Relaxed structures: Fm-3m Pt(111) on P-62m Pd2Ge(11-21)

8 cells of Pt(111) on 1 of Pd2Ge(11-21), with [2-31] along [1-213]; the film is strained by +3.8% and +0.1% in the plane and −2.4% along its normal. The learned potential PET-MAD placed the film on the substrate, for up to three pairs of terminations. DFT then relaxed up to 6 Å on each side of the interface, with the rest of the substrate held and the rest of the film rigid, and the same atoms of each slab alone.

The interface (15 Ge, 30 Pd and 48 Pt atoms), relaxed in r2SCAN+rVV10:
93
Lattice="7.5238 0 0 1.3411 7.4033 0 0 0 38.4" pbc="T T F"
Ge 1.754 6.913 7.366
Pd 3.287 5.077 7.577
Pd 5.591 0.021 7.94
Pd 7.864 1.909 7.94
Pd 5.079 2.944 8.007
Ge 2.545 2.882 8.366
Ge 5.58 5.43 8.371
Pd 2.719 0.235 8.466
Pd 8.149 4.775 8.468
Ge 6.204 1.598 9.749
Pd 1.607 7.089 9.873
Pd 3.403 4.923 10.319
Pd 3.791 2.05 10.36
Pd 6.17 4.051 10.364
Pd 1.003 2.395 10.7
Pd 6.337 6.848 10.699
Ge 2.419 0.101 10.992
Ge 8.336 5.048 10.994
Pd 6.172 1.619 12.235
Ge 4.568 3.539 12.18
Pd 2.18 3.987 12.737
Pd 4.553 5.968 12.737
Pd 1.794 6.861 12.693
Pd 3.408 1.388 13.124
Pd 6.891 4.298 13.124
Ge 0.825 2 13.356
Ge 6.751 6.949 13.356
Ge 2.91 5.524 14.556
Pd 4.521 3.594 14.666
Pd 6.362 1.395 15.089
Pd 1.522 0.504 15.203
Pd 8.097 5.998 15.203
Pd 1.753 3.317 15.477
Pd 5.289 6.266 15.477
Ge 3.895 1.408 15.661
Ge 6.783 3.824 15.662
Pd 3.018 5.395 17.008
Pd 5.4 0.284 17.547
Pd 7.622 2.141 17.548
Pd 4.908 3.131 17.453
Pd 2.67 0.758 17.695
Pd 7.645 4.911 17.695
Ge 1.569 7.131 17.832
Ge 2.31 3.278 17.994
Ge 5.228 5.714 17.995
Pt 3.084 5.315 19.848
Pt 6.136 1.661 19.92
Pt 3.539 2.5 19.929
Pt 5.773 4.366 19.929
Pt 1.234 0.683 19.975
Pt 0.863 3.462 19.987
Pt 7.972 6.31 19.975
Pt 5.304 7.17 19.987
Pt 7.202 0.383 22.218
Pt 4.572 1.3 22.205
Pt 1.916 2.216 22.205
Pt 6.769 3.135 22.205
Pt 4.129 4.063 22.166
Pt 1.481 5 22.179
Pt 6.341 5.911 22.205
Pt 3.679 6.836 22.179
Pt 5.611 0.029 24.411
Pt 2.963 0.962 24.398
Pt 7.834 1.886 24.411
Pt 5.171 2.814 24.419
Pt 2.523 3.747 24.391
Pt 7.388 4.657 24.398
Pt 4.726 5.587 24.391
Pt 2.082 6.513 24.391
Pt 1.348 0.636 26.592
Pt 6.218 1.561 26.592
Pt 3.564 2.486 26.592
Pt 0.91 3.412 26.592
Pt 5.78 4.337 26.592
Pt 3.126 5.263 26.592
Pt 7.996 6.188 26.592
Pt 5.343 7.114 26.592
Pt 7.263 0.313 28.784
Pt 4.61 1.238 28.784
Pt 1.956 2.163 28.784
Pt 6.826 3.089 28.784
Pt 4.172 4.014 28.784
Pt 1.518 4.94 28.784
Pt 6.388 5.865 28.784
Pt 3.734 6.791 28.784
Pt 3.002 0.915 31.016
Pt 0.348 1.841 31.016
Pt 5.218 2.766 31.016
Pt 2.565 3.692 31.016
Pt 7.435 4.617 31.016
Pt 4.781 5.542 31.016
Pt 2.127 6.468 31.016
Pt 6.997 7.393 31.016

The slab of P-62m Pd2Ge(11-21) alone (15 Ge and 30 Pd atoms), relaxed in r2SCAN+rVV10:
45
Lattice="7.5238 0 0 1.3411 7.4033 0 0 0 24" pbc="T T F"
Ge 1.754 6.913 6.729
Pd 3.287 5.077 6.939
Pd 5.591 0.021 7.302
Pd 7.864 1.909 7.302
Pd 5.079 2.944 7.369
Ge 2.545 2.882 7.729
Ge 5.58 5.43 7.733
Pd 2.719 0.235 7.829
Pd 8.149 4.775 7.831
Ge 6.204 1.598 9.111
Pd 1.607 7.089 9.235
Pd 3.791 2.05 9.722
Pd 6.17 4.051 9.727
Pd 3.403 4.923 9.681
Pd 1.003 2.395 10.063
Pd 6.337 6.848 10.061
Ge 2.419 0.101 10.354
Ge 8.336 5.048 10.356
Ge 4.568 3.539 11.542
Pd 6.172 1.619 11.598
Pd 2.18 3.987 12.099
Pd 4.553 5.968 12.099
Pd 1.794 6.861 12.055
Pd 3.408 1.388 12.486
Pd 6.891 4.298 12.486
Ge 0.826 2.012 12.696
Ge 6.739 6.949 12.696
Ge 2.901 5.535 13.943
Pd 4.504 3.614 14.029
Pd 6.326 1.434 14.365
Pd 1.509 0.543 14.572
Pd 8.06 6.015 14.573
Pd 1.732 3.39 14.784
Pd 5.22 6.299 14.784
Ge 3.828 1.466 15.13
Ge 6.736 3.899 15.133
Pd 3.112 5.286 16.465
Pd 5.36 0.251 16.753
Pd 7.656 2.175 16.754
Pd 4.908 3.121 16.839
Ge 1.547 7.159 16.804
Pd 2.582 0.59 17.154
Pd 7.833 4.967 17.155
Ge 2.359 3.075 17.289
Ge 5.423 5.62 17.286

The strained slab of Fm-3m Pt(111) alone (48 Pt atoms), relaxed in r2SCAN+rVV10:
48
Lattice="7.5238 0 0 1.3411 7.4033 0 0 0 25.6" pbc="T T F"
Pt 1.31 0.686 7.307
Pt 6.18 1.611 7.307
Pt 3.527 2.537 7.307
Pt 0.872 3.463 7.308
Pt 5.743 4.388 7.307
Pt 3.09 5.313 7.307
Pt 7.959 6.239 7.307
Pt 5.306 7.166 7.307
Pt 7.237 0.343 9.531
Pt 4.583 1.268 9.531
Pt 1.929 2.193 9.531
Pt 6.799 3.119 9.531
Pt 4.145 4.045 9.531
Pt 1.492 4.97 9.531
Pt 6.362 5.895 9.531
Pt 3.708 6.821 9.531
Pt 5.631 0.011 11.71
Pt 2.977 0.937 11.71
Pt 7.847 1.862 11.71
Pt 5.193 2.788 11.71
Pt 2.539 3.713 11.71
Pt 7.409 4.638 11.71
Pt 4.756 5.564 11.71
Pt 2.102 6.489 11.71
Pt 1.364 0.616 13.897
Pt 6.234 1.542 13.897
Pt 3.58 2.467 13.897
Pt 0.926 3.392 13.897
Pt 5.796 4.318 13.897
Pt 3.142 5.243 13.897
Pt 8.012 6.169 13.897
Pt 5.358 7.094 13.897
Pt 7.279 0.293 16.088
Pt 4.625 1.219 16.088
Pt 1.972 2.144 16.088
Pt 6.842 3.07 16.088
Pt 4.188 3.995 16.088
Pt 1.534 4.92 16.088
Pt 6.404 5.846 16.088
Pt 3.75 6.771 16.088
Pt 3.018 0.896 18.321
Pt 0.364 1.821 18.321
Pt 5.234 2.747 18.321
Pt 2.58 3.672 18.321
Pt 7.45 4.597 18.321
Pt 4.797 5.523 18.321
Pt 2.143 6.448 18.321
Pt 7.013 7.374 18.321
